Relaxed structures from a DFT study of the reaction SiCl2(g) → SiCl2* (addition to dangling bonds; the Si atom bridges the two sites) at two bonded surface atoms (bare Si and bare Si) on otherwise H-covered Si(110)

They can include metastable forms and reference structures, such as a clean host or a free molecule. Learned potentials proposed many of the starting structures, and made any amorphous part.

A slab (H22Si60), relaxed in r2SCAN+rVV10 with the first 24 atoms held:
82
Lattice="11.5311 0 0 0 10.8716 0 0 0 27.5" pbc="T T F"
H 0 0.499 6
H 3.844 0.499 6
H 7.687 0.499 6
H 1.922 3.578 6
H 5.766 3.578 6
H 9.609 3.578 6
H 0 5.934 6
H 3.844 5.934 6
H 7.687 5.934 6
H 1.922 9.014 6
H 5.766 9.014 6
H 9.609 9.014 6
Si 0 1.359 7.217
Si 3.844 1.359 7.217
Si 7.687 1.359 7.217
Si 1.922 2.718 7.217
Si 5.766 2.718 7.217
Si 9.609 2.718 7.217
Si 0 6.795 7.217
Si 3.844 6.795 7.217
Si 7.687 6.795 7.217
Si 1.922 8.154 7.217
Si 5.766 8.154 7.217
Si 9.609 8.154 7.217
Si 3.842 0.003 9.137
Si 11.53 -0.001 9.129
Si 1.924 4.071 9.13
Si 5.766 4.084 9.128
Si 9.614 4.079 9.13
Si 0.009 5.436 9.132
Si 3.839 5.435 9.129
Si 7.69 5.435 9.13
Si 1.921 9.516 9.131
Si 5.76 9.514 9.129
Si 9.608 9.513 9.128
Si 7.684 10.868 9.123
Si 7.689 1.356 11.039
Si 1.926 2.714 11.049
Si 5.757 2.707 11.044
Si 9.613 2.712 11.043
Si 3.832 6.802 11.041
Si 7.68 6.795 11.048
Si 9.613 8.14 11.037
Si 5.756 8.152 11.046
Si 3.842 1.343 11.077
Si 0.005 1.353 11.05
Si 0.008 6.796 11.052
Si 1.926 8.177 11.062
Si 7.712 10.818 12.919
Si 0.012 0.001 12.976
Si 1.906 4.061 12.972
Si 5.737 4.123 12.966
Si 9.601 4.072 12.959
Si 7.692 5.437 12.971
Si 11.528 5.432 12.968
Si 3.804 5.451 12.961
Si 1.955 9.538 12.997
Si 5.768 9.502 12.971
Si 9.644 9.486 12.956
Si 3.894 0.05 13.052
Si 5.562 2.345 14.454
Si 7.64 1.335 14.81
Si 11.512 1.383 14.877
Si 1.951 2.673 14.861
Si 9.562 2.699 14.86
Si 0.008 6.798 14.879
Si 3.844 6.806 14.88
Si 7.691 6.799 14.881
Si 5.771 8.141 14.885
Si 9.617 8.137 14.879
Si 1.924 8.152 14.895
Si 3.757 1.165 15.187
H 7.561 0.478 16.03
H 11.503 0.502 16.085
H 1.899 3.567 16.061
H 9.524 3.56 16.081
H 0.011 5.924 16.092
H 3.855 5.906 16.075
H 7.69 5.911 16.084
H 1.908 9.004 16.122
H 5.777 9.01 16.098
H 9.611 9.026 16.081

A slab (Cl2H22Si61), relaxed in r2SCAN+rVV10 with the first 24 atoms held:
85
Lattice="11.5311 0 0 0 10.8716 0 0 0 27.5" pbc="T T F"
H 0 0.499 6
H 3.844 0.499 6
H 7.687 0.499 6
H 1.922 3.578 6
H 5.766 3.578 6
H 9.609 3.578 6
H 0 5.934 6
H 3.844 5.934 6
H 7.687 5.934 6
H 1.922 9.014 6
H 5.766 9.014 6
H 9.609 9.014 6
Si 0 1.359 7.217
Si 3.844 1.359 7.217
Si 7.687 1.359 7.217
Si 1.922 2.718 7.217
Si 5.766 2.718 7.217
Si 9.609 2.718 7.217
Si 0 6.795 7.217
Si 3.844 6.795 7.217
Si 7.687 6.795 7.217
Si 1.922 8.154 7.217
Si 5.766 8.154 7.217
Si 9.609 8.154 7.217
Si 0.002 0.001 9.127
Si 3.847 0.011 9.15
Si 7.682 0.004 9.123
Si 1.927 4.073 9.123
Si 5.762 4.066 9.149
Si 9.607 4.076 9.127
Si 0.001 5.424 9.121
Si 3.847 5.431 9.128
Si 7.683 5.43 9.129
Si 1.926 9.518 9.13
Si 5.763 9.518 9.128
Si 9.609 9.524 9.121
Si 0 1.358 11.045
Si 7.685 1.364 11.038
Si 1.924 2.713 11.038
Si 9.609 2.719 11.045
Si 3.846 6.794 11.041
Si 7.693 6.809 11.033
Si 11.525 6.791 11.027
Si 1.916 8.139 11.033
Si 5.763 8.154 11.042
Si 9.616 8.157 11.027
Si 3.844 1.351 11.103
Si 5.765 2.727 11.103
Si 1.913 4.1 12.925
Si 7.696 10.847 12.924
Si 9.612 4.086 12.959
Si 5.794 4.155 13.001
Si 3.837 5.458 12.974
Si 7.718 5.482 12.965
Si 11.526 5.452 12.953
Si 1.892 9.466 12.966
Si 5.772 9.491 12.973
Si 9.614 9.496 12.953
Si 3.816 10.796 13.005
Si 11.528 10.861 12.958
Si 7.699 1.331 14.817
Si 3.826 1.389 14.839
Si 1.908 2.745 14.819
Si 5.787 2.695 14.837
Si 0.006 1.37 14.856
Si 9.603 2.705 14.856
Si 3.84 6.806 14.895
Si 7.701 6.816 14.896
Si 11.522 6.791 14.886
Si 1.909 8.132 14.896
Si 5.769 8.142 14.894
Si 9.618 8.157 14.885
H 7.735 0.44 16.009
H 1.866 3.637 16.01
H 0.027 0.516 16.082
H 9.582 3.558 16.083
H 3.848 5.908 16.09
H 7.704 5.909 16.085
H 11.502 5.898 16.084
H 1.903 9.038 16.086
H 5.762 9.04 16.09
H 9.638 9.051 16.083
Si 4.81 2.047 16.853
Cl 5.868 0.81 18.102
Cl 3.75 3.3 18.087
